Relaxed crystal structures

Sr7In3O2 (I4/mmm), relaxed in r2SCAN:
{"group": "I4/mmm", "cell": {"a": 5.071, "c": 29.083}, "sites": [["Sr", "2a", 0, 0, 0], ["Sr", "8g", 0, 0.5, 0.0944], ["Sr", "4e", 0, 0, 0.204], ["In", "2b", 0, 0, 0.5], ["In", "4e", 0, 0, 0.3221], ["O", "4e", 0, 0, 0.087]]}

Y4Zn3In (R-3m), relaxed in r2SCAN:
{"group": "R-3m", "cell": {"a": 5.113, "c": 25.11}, "sites": [["Y", "6c", 0, 0, 0.1205], ["Y", "6c", 0, 0, 0.3707], ["Zn", "3a", 0, 0, 0], ["Zn", "6c", 0, 0, 0.2499], ["In", "3b", 0, 0, 0.5]]}

Y4Zn3In (Im-3m), relaxed in r2SCAN:
{"group": "Im-3m", "cell": {"a": 7.246}, "sites": [["In", "2a", 0, 0, 0], ["Zn", "6b", 0, 0.5, 0.5], ["Y", "8c", 0.25, 0.25, 0.25]]}

CaIn5O8 (R-3m), relaxed in r2SCAN:
{"group": "R-3m", "cell": {"a": 6.517, "c": 16.054}, "sites": [["Ca", "3a", 0, 0, 0], ["In", "9d", 0.5, 0, 0.5], ["In", "6c", 0, 0, 0.3782], ["O", "6c", 0, 0, 0.2419], ["O", "18h", 0.1582, 0.8418, 0.0917]]}
